Relaxed surfaces of FeBe2 (Fd-3m)

Miller indices refer to the conventional cell with roughly a = 5.9 Å. A slab's termination, or an adsorbate's site, needn't be the most stable one. Unless it was free, the lattice is the bulk crystal's, which may come from another functional.

A (111) slab (12 Be and 6 Fe atoms, net moment 11.5 μB), relaxed in RPBE with the first 6 atoms held:
18
Lattice="4.2158 0 0 -2.1079 3.651 0 0 0 23.1757" pbc="T T F"
Be 0 0 10.512
Be 2.108 0 10.512
Be -1.054 1.825 10.512
Fe 1.054 1.825 11.803
Be -1.054 3.042 12.233
Fe 3.162 0.608 12.664
Be 0.018 1.227 7.187
Be 2.09 1.227 7.187
Be 1.054 3.022 7.187
Fe -1.054 3.042 8.326
Be 3.162 0.608 8.81
Fe 1.054 1.825 9.241
Be 1.054 0.612 13.949
Be 0.003 2.432 13.949
Be 2.105 2.432 13.949
Fe 3.162 0.608 15.169
Be 1.054 1.825 15.796
Fe -1.054 3.042 15.98

A (111) slab with N added as an adsorbate (36 Be, 18 Fe and 1 N atoms, net moment 34.4 μB), relaxed in RPBE with the first 36 atoms held:
55
Lattice="0 7.302 0 -6.3237 3.651 0 0 0 23.1757" pbc="T T F"
Be -2.126 1.227 5.937
Be -3.162 3.022 5.937
Be -6.306 4.878 5.937
Be -4.234 4.878 5.937
Be -2.09 4.878 5.937
Be -0.018 4.878 5.937
Be -5.27 6.673 5.937
Be -1.054 6.673 5.937
Be -4.198 8.529 5.937
Fe -5.27 3.042 7.076
Fe -1.054 3.042 7.076
Fe -3.162 6.693 7.076
Be -1.054 0.608 7.56
Be -3.162 4.259 7.56
Be -5.27 7.91 7.56
Fe -3.162 1.825 7.991
Fe -5.27 5.476 7.991
Fe -1.054 5.476 7.991
Be 0 0 9.262
Be -1.054 1.825 9.262
Be -4.216 3.651 9.262
Be -2.108 3.651 9.262
Be 0 3.651 9.262
Be -3.162 5.476 9.262
Be -4.216 7.302 9.262
Be -2.108 7.302 9.262
Be -5.27 9.127 9.262
Fe -3.162 1.825 10.553
Fe -5.27 5.476 10.553
Fe -1.054 5.476 10.553
Be -5.27 3.042 10.983
Be -1.054 3.042 10.983
Be -3.162 6.693 10.983
Fe -1.054 0.608 11.414
Fe -3.162 4.259 11.414
Fe -5.27 7.91 11.414
Be -4.217 2.435 12.707
Be -2.133 2.446 12.668
Be -0.006 2.42 12.719
Be -1.067 4.243 12.717
Be -5.257 4.274 12.692
Be -4.208 6.104 12.717
Be -2.099 6.097 12.719
Be -0.006 6.066 12.692
Be -3.185 7.927 12.668
Fe -0.991 0.572 13.92
Fe -3.177 4.285 13.933
Fe -5.3 7.911 13.933
Be -1.07 5.383 14.538
Be -5.196 5.537 14.538
Be -3.319 1.916 14.617
Fe -5.319 3.071 14.738
Fe -1.162 2.897 14.776
Fe -3.09 6.859 14.776
N -2.042 1.179 15.313
